Relaxed structures: F-43m ZnTe(110) on Pnma LaYO3(100)

2 cells of ZnTe(110) on 1 of LaYO3(100), with [001] along [001]; the film is strained by −1.4% and −3.6% in the plane and +2.2% along its normal. The learned potential PET-MAD placed the film on the substrate, for up to three pairs of terminations. DFT then relaxed up to 6 Å on each side of the interface, with the rest of the substrate held and the rest of the film rigid, and the same atoms of each slab alone.

The interface (12 La, 36 O, 18 Te, 12 Y and 18 Zn atoms), relaxed in r2SCAN+rVV10:
96
Lattice="5.8676 0 0 0 8.4871 0 0 0 50.4" pbc="T T F"
O 5.118 0.135 6.97
O 5.119 4.106 6.972
O 2.282 2.12 7.437
La 5.817 6.365 7.621
Y 3.102 0.098 7.831
Y 3.101 4.144 7.832
La 0.062 2.122 7.924
O 3.574 6.364 8.042
O 1.266 4.877 8.994
O 1.265 7.856 8.991
O 4.008 0.545 9.703
O 4.009 3.692 9.703
O 0.772 2.121 10.381
La 2.799 6.365 10.467
Y 0.029 0.01 10.785
Y 0.031 4.232 10.786
La 3.021 2.121 11.146
O 5.147 6.366 11.086
O 1.808 4.83 11.989
O 1.808 7.901 11.989
O 4.741 0.587 12.67
O 4.741 3.657 12.67
O 2.17 2.122 13.485
La 0.093 6.365 13.546
Y 2.934 0 13.848
Y 2.934 4.244 13.848
La 5.774 2.122 14.15
O 3.697 6.365 14.212
O 1.126 4.83 15.027
O 1.126 7.901 15.027
O 4.06 0.587 15.708
O 4.06 3.657 15.708
O 0.764 2.122 16.522
La 2.841 6.365 16.584
Y 0 0 16.886
Y 0 4.244 16.886
La 3.027 2.122 17.188
O 5.104 6.365 17.25
O 1.808 4.83 18.064
O 1.808 7.901 18.064
O 4.741 0.587 18.745
O 4.741 3.657 18.745
O 2.215 2.122 19.695
La 0.033 6.366 19.826
Y 2.937 4.251 19.86
Y 2.937 8.479 19.861
La 5.744 2.121 20.243
O 3.587 6.365 20.202
O 1.2 4.75 21.166
O 1.197 7.983 21.163
O 4.169 0.549 21.718
O 4.168 3.696 21.72
O 5.231 6.365 22.528
O 0.599 2.122 22.558
La 2.917 6.362 22.557
La 2.834 2.121 22.856
Y 0.053 4.314 23.004
Y 0.052 8.416 23.003
O 2.11 4.432 23.891
O 2.11 8.289 23.889
Te 4.609 2.111 25.585
Zn 2.996 4.351 25.589
Zn 2.998 8.362 25.586
Te 4.735 6.354 25.677
Zn 0.127 2.106 27.841
Te 1.636 4.23 27.83
Te 1.637 8.47 27.828
Zn 0.122 6.35 27.947
Te 4.576 2.103 30.043
Zn 3.053 4.209 30.036
Zn 3.052 8.486 30.035
Te 4.535 6.347 30.09
Zn 0.129 2.102 32.248
Te 1.633 4.225 32.248
Zn 0.129 6.346 32.248
Te 1.633 8.469 32.248
Te 4.567 2.103 34.447
Zn 3.063 4.224 34.447
Te 4.567 6.347 34.447
Zn 3.063 8.468 34.447
Zn 0.129 2.102 36.646
Te 1.633 4.225 36.646
Zn 0.129 6.346 36.646
Te 1.633 8.469 36.646
Zn 3.075 4.228 38.807
Zn 3.075 8.472 38.807
Te 4.587 2.108 38.864
Te 4.587 6.351 38.864
Te 1.624 4.234 40.993
Te 1.624 8.478 40.993
Zn 0.098 2.112 41.135
Zn 0.098 6.356 41.135
Zn 3.536 4.235 42.709
Zn 3.536 8.479 42.709
Te 4.753 2.114 43.46
Te 4.753 6.358 43.46

The strained slab of F-43m ZnTe(110) alone (18 Te and 18 Zn atoms), relaxed in r2SCAN+rVV10:
36
Lattice="5.8676 0 0 0 8.4871 0 0 0 32" pbc="T T F"
Te 4.766 2.108 6.99
Te 4.766 6.351 6.986
Zn 3.552 4.228 7.745
Zn 3.551 8.474 7.745
Zn 0.112 2.108 9.316
Zn 0.113 6.351 9.313
Te 1.639 4.229 9.459
Te 1.638 8.472 9.461
Te 4.599 2.097 11.584
Zn 3.089 4.22 11.641
Te 4.601 6.341 11.582
Zn 3.088 8.464 11.641
Zn 0.137 2.091 13.802
Te 1.642 4.214 13.802
Zn 0.137 6.335 13.802
Te 1.642 8.457 13.802
Te 4.575 2.092 16.001
Zn 3.071 4.213 16.001
Te 4.575 6.336 16.001
Zn 3.071 8.457 16.001
Zn 0.137 2.091 18.2
Te 1.642 4.214 18.2
Zn 0.137 6.335 18.2
Te 1.642 8.457 18.2
Te 4.596 2.097 20.418
Zn 3.083 4.217 20.362
Te 4.596 6.34 20.418
Zn 3.083 8.461 20.362
Te 1.632 4.223 22.548
Te 1.632 8.467 22.548
Zn 0.106 2.101 22.69
Zn 0.106 6.345 22.69
Zn 3.545 4.224 24.264
Zn 3.545 8.468 24.264
Te 4.761 2.103 25.014
Te 4.761 6.347 25.014
